Relaxed surfaces of CaZn10Al2 (Fmmm)

Miller indices refer to the conventional cell with roughly a = 5.4 Å, b = 12.6 Å, c = 12.7 Å. A slab's termination, or an adsorbate's site, needn't be the most stable one. Unless it was free, the lattice is the bulk crystal's, which may come from another functional.

A (111) slab (6 Al, 3 Ca and 30 Zn atoms), relaxed in r2SCAN with the first 15 atoms held:
39
Lattice="6.7621 0 0 -1.0383 6.6662 0 0 0 28.2884" pbc="T T F"
Zn 6.553 0.213 11.702
Zn 3.062 3.144 12.048
Zn 2.286 0.601 12.692
Zn 0.519 2.442 12.707
Zn 5.514 4.282 12.723
Al 3.381 5.775 12.707
Zn 4.738 1.739 13.367
Zn 1.248 4.67 13.712
Ca 0 0 14.976
Al 3.381 0 14.976
Zn 2.024 2.37 14.971
Zn -0.519 3.333 14.976
Zn 3.7 4.296 14.981
Zn 4.476 1.996 16.24
Zn 0.986 4.927 16.586
Zn 4.878 1.572 8.108
Al 5.444 4.135 8.08
Zn 2.445 0.679 8.246
Zn 0.578 2.488 8.241
Zn 3.282 5.733 8.176
Zn 2.993 3.229 8.551
Zn -1.023 6.659 8.731
Ca 1.004 4.934 10.39
Al 4.367 4.881 10.41
Zn 1.568 1.68 10.453
Zn 5.719 2.609 10.534
Zn 4.028 0.684 10.584
Al 2.329 0.86 17.246
Zn 0.215 2.336 17.24
Zn 5.233 4.24 17.205
Zn 3.487 6.079 17.274
Zn 2.742 3.427 17.637
Zn -0.873 6.487 18.317
Zn 0.016 4.09 19.314
Zn 1.701 6.046 19.364
Ca 4.683 1.778 19.508
Al 1.33 1.676 19.645
Zn 4.305 5.041 19.593
Zn 2.337 3.844 20.284

A (111) slab (12 Al, 6 Ca and 60 Zn atoms), relaxed in r2SCAN with the first 30 atoms held:
78
Lattice="8.7863 0 0 -0.0238 10.2608 0 0 0 28.6339" pbc="T T F"
Zn 0.025 3.035 12.048
Zn 4.406 8.165 12.048
Zn 4.38 2.462 12.393
Zn 8.761 7.592 12.393
Zn 1.945 1.395 13.037
Zn 6.327 6.525 13.037
Zn 6.841 1.343 13.068
Zn 2.191 3.934 13.053
Al 6.584 3.934 13.053
Zn 2.436 6.473 13.068
Al 2.179 9.064 13.053
Zn 6.572 9.064 13.053
Zn 4.406 0.275 13.712
Zn 0.001 5.406 13.712
Zn 4.356 4.833 14.058
Zn 8.737 9.963 14.058
Al 2.203 0.172 15.322
Zn 6.596 0.172 15.322
Ca 0 2.737 15.322
Zn 3.116 2.745 15.317
Zn 5.67 2.729 15.327
Zn 2.191 5.302 15.322
Al 6.584 5.302 15.322
Zn 1.265 7.859 15.327
Ca 4.381 7.867 15.322
Zn 7.498 7.876 15.317
Zn 4.43 0.641 16.586
Zn 0.025 5.772 16.586
Zn 8.785 0.068 16.931
Zn 4.38 5.199 16.931
Zn 4.399 5.172 7.899
Al 6.695 1.274 8.431
Zn 4.411 2.588 8.418
Zn 6.561 3.923 8.424
Zn 8.754 5.168 8.438
Al 2.189 6.451 8.363
Zn 4.363 0.039 8.502
Zn 2.236 3.892 8.518
Zn 2.06 9.108 8.527
Zn 2.143 1.317 8.599
Zn 6.529 6.434 8.56
Zn 6.605 9.035 8.6
Zn 4.363 7.767 8.862
Zn 0.019 2.687 9.03
Zn 8.746 7.699 8.972
Ca 0.014 0.062 10.738
Al 6.535 2.628 10.734
Al 2.173 7.726 10.746
Zn 2.3 2.66 10.785
Zn 1.307 5.213 10.848
Zn 6.65 7.747 10.8
Zn 5.687 0.121 10.921
Ca 4.396 5.198 10.89
Zn 7.521 5.235 10.896
Zn 3.137 0.147 10.955
Zn 1.875 4.085 17.548
Zn 2.221 6.673 17.521
Al 2.24 1.549 17.621
Zn 6.578 1.551 17.564
Zn 6.945 4.045 17.563
Al 6.554 6.66 17.592
Zn 6.304 9.235 17.607
Zn 2.479 9.2 17.667
Zn -0.018 8.019 17.979
Zn 4.385 3.044 18.413
Zn 8.772 2.474 18.636
Zn 4.345 7.532 18.723
Zn 5.647 5.209 19.623
Zn 3.11 5.291 19.614
Zn 7.5 0.327 19.713
Zn 1.308 0.337 19.777
Ca 4.396 0.289 19.852
Zn 6.551 2.821 19.891
Ca 8.769 5.444 19.865
Zn 2.188 7.824 19.931
Al 2.205 2.872 20.002
Al 6.516 7.932 19.986
Zn 0.025 8.632 20.62

A (011) slab (12 Al, 6 Ca and 60 Zn atoms), relaxed in r2SCAN with the first 28 atoms held:
78
Lattice="8.7863 0 0 0 10.599 0 0 0 28.1994" pbc="T T F"
Zn 4.38 2.65 11.903
Zn 4.38 7.949 11.903
Zn 0.025 2.65 12.572
Zn 0.025 7.949 12.572
Zn 2.191 1.325 12.823
Al 6.584 1.325 12.823
Zn 2.191 3.975 12.823
Al 6.584 3.975 12.823
Zn 2.191 6.624 12.823
Al 6.584 6.624 12.823
Zn 2.191 9.274 12.823
Al 6.584 9.274 12.823
Zn 4.356 0 13.074
Zn 4.356 5.3 13.074
Zn 0.001 0 13.743
Zn 0.001 5.3 13.743
Zn 2.436 0 14.989
Zn 1.265 2.65 15.01
Ca 4.381 2.65 15.02
Zn 7.498 2.65 15.029
Zn 2.436 5.3 14.989
Zn 1.265 7.949 15.01
Ca 4.381 7.949 15.02
Zn 7.498 7.949 15.029
Zn 6.327 0 15.05
Zn 6.327 5.3 15.05
Zn 8.761 0 16.296
Zn 8.761 5.3 16.296
Zn 8.721 0 7.805
Zn 4.393 2.671 8.105
Zn 4.396 7.931 8.099
Zn 4.398 -0.001 8.343
Zn 4.406 5.299 8.3
Al 2.176 1.323 8.409
Zn 6.55 1.31 8.369
Al 2.119 3.986 8.38
Zn 6.587 4.004 8.429
Al 2.121 6.613 8.372
Zn 6.588 6.595 8.423
Al 2.173 9.274 8.39
Zn 6.552 9.288 8.366
Zn 8.726 2.623 8.631
Zn 8.727 7.974 8.604
Ca 8.75 5.303 10.517
Zn 1.906 2.65 10.647
Zn 6.87 2.622 10.592
Zn 3.072 5.301 10.642
Zn 1.911 7.951 10.641
Zn 6.877 7.976 10.589
Zn 5.674 10.587 10.645
Zn 5.643 5.305 10.657
Zn 3.098 10.582 10.662
Ca 8.779 10.594 10.725
Zn 4.398 0.063 16.848
Zn 4.402 5.288 16.928
Zn 6.607 6.612 17.134
Zn 6.583 1.343 17.223
Al 2.129 1.353 17.22
Al 2.155 3.975 17.244
Zn 6.581 3.961 17.207
Al 2.185 9.306 17.229
Al 2.203 6.644 17.325
Zn 6.544 9.264 17.316
Zn 8.719 2.671 17.474
Zn 8.72 7.956 17.792
Zn 4.375 2.67 18.157
Zn 4.489 9.115 19.029
Zn 3.998 6.733 19.445
Zn 6.484 7.57 19.427
Ca 8.598 0.013 19.469
Zn 6.979 2.744 19.546
Zn 5.771 4.97 19.529
Ca 0.089 5.314 19.492
Zn 2.89 0.348 19.586
Zn 5.461 0.749 19.602
Zn 1.599 2.554 19.58
Zn 1.969 8.257 19.589
Zn 3.206 4.444 19.711

A (110) slab (10 Al, 5 Ca and 50 Zn atoms), relaxed in r2SCAN with the first 24 atoms held:
65
Lattice="6.7466 0 0 0 12.4426 0 0 0 26.6561" pbc="T T F"
Al 5.186 3.111 11.165
Al 5.186 9.332 11.165
Zn 2.635 2.2 11.517
Zn 2.635 10.243 11.517
Zn 3.382 4.865 11.836
Zn 3.382 7.577 11.836
Zn 1.292 0 12.384
Ca 4.665 0 12.384
Zn 1.292 6.221 12.384
Zn 5.948 4.865 12.932
Zn 5.948 7.577 12.932
Zn 6.695 2.2 13.251
Zn 6.695 10.243 13.251
Al 4.145 3.111 13.602
Al 4.145 9.332 13.602
Zn 1.594 4.021 13.953
Zn 1.594 8.421 13.953
Zn 2.341 1.356 14.272
Zn 2.341 11.086 14.272
Zn 0.251 0 14.82
Zn 0.251 6.221 14.82
Ca 3.624 6.221 14.82
Zn 4.908 1.356 15.368
Zn 4.908 11.086 15.368
Zn 2.956 0 7.569
Ca 6.625 0 7.559
Zn 3.456 6.221 7.763
Zn 1.358 4.832 8.115
Zn 1.358 7.611 8.115
Zn 1.916 2.231 8.471
Zn 1.916 10.212 8.471
Al 6.193 3.204 8.618
Al 6.193 9.238 8.618
Zn 3.705 3.995 8.991
Zn 3.705 8.447 8.991
Zn 4.394 1.373 9.258
Zn 4.394 11.07 9.258
Ca 5.725 6.221 9.931
Zn 2.37 0 10.105
Zn 2.249 6.221 10.066
Zn 0.206 1.35 10.446
Zn 0.206 11.092 10.446
Zn 0.942 3.992 10.871
Zn 0.942 8.45 10.871
Zn 5.671 4.039 15.597
Zn 5.671 8.403 15.597
Al 3.129 3.146 16.048
Al 3.129 9.296 16.048
Zn 0.663 2.25 16.13
Zn 0.663 10.193 16.13
Zn 1.469 4.951 16.843
Zn 1.469 7.491 16.843
Zn 5.989 6.221 17.232
Ca 2.531 0 17.258
Zn 5.517 0 17.435
Zn 3.954 4.9 17.87
Zn 3.954 7.543 17.87
Zn 4.558 2.255 18.164
Zn 4.558 10.188 18.164
Zn 6.423 3.868 18.273
Zn 6.423 8.574 18.273
Al 2.138 3.016 18.559
Al 2.138 9.426 18.559
Zn 0.224 1.385 18.795
Zn 0.224 11.057 18.795

A (101) slab (10 Al, 5 Ca and 50 Zn atoms), relaxed in r2SCAN with the first 24 atoms held:
65
Lattice="6.7621 0 0 0 12.4089 0 0 0 26.6778" pbc="T T F"
Zn 5.205 3.102 11.167
Zn 5.205 9.307 11.167
Zn 2.661 2.207 11.524
Zn 2.661 10.201 11.524
Zn 3.438 4.809 11.854
Zn 3.438 7.6 11.854
Al 1.304 0 12.386
Ca 4.685 0 12.386
Al 1.304 6.204 12.386
Zn 5.933 4.809 12.917
Zn 5.933 7.6 12.917
Zn 6.709 2.207 13.248
Zn 6.709 10.201 13.248
Zn 4.166 3.102 13.605
Zn 4.166 9.307 13.605
Zn 1.623 3.997 13.961
Zn 1.623 8.412 13.961
Zn 2.399 1.395 14.292
Zn 2.399 11.014 14.292
Al 0.266 0 14.824
Al 0.266 6.204 14.824
Ca 3.647 6.204 14.824
Zn 4.895 1.395 15.355
Zn 4.895 11.014 15.355
Al 3.125 0 7.471
Al 3.417 6.204 7.515
Ca 6.645 0 7.61
Zn 1.323 4.753 8.101
Zn 1.323 7.656 8.101
Zn 1.898 2.232 8.555
Zn 1.898 10.177 8.555
Zn 6.22 3.231 8.705
Zn 6.22 9.178 8.705
Zn 3.743 4.016 8.967
Zn 3.743 8.393 8.967
Zn 4.423 1.469 9.281
Zn 4.423 10.94 9.281
Ca 5.74 6.204 9.912
Al 2.355 0 10
Al 2.383 6.204 9.987
Zn 0.142 1.376 10.463
Zn 0.142 11.033 10.463
Zn 0.949 3.996 10.905
Zn 0.949 8.413 10.905
Zn 5.715 4.03 15.601
Zn 5.715 8.379 15.601
Zn 3.187 3.179 15.983
Zn 3.187 9.23 15.983
Zn 0.697 2.241 16.151
Zn 0.697 10.168 16.151
Zn 1.57 4.919 16.837
Zn 1.57 7.49 16.837
Ca 2.621 0 17.243
Al 5.789 0 17.355
Al 6.11 6.204 17.406
Zn 4.032 4.815 17.824
Zn 4.032 7.594 17.824
Zn 4.68 2.237 18.067
Zn 4.68 10.172 18.067
Zn 6.583 3.81 18.298
Zn 6.583 8.599 18.298
Zn 2.283 2.951 18.441
Zn 2.283 9.458 18.441
Zn 0.436 1.388 18.888
Zn 0.436 11.021 18.888
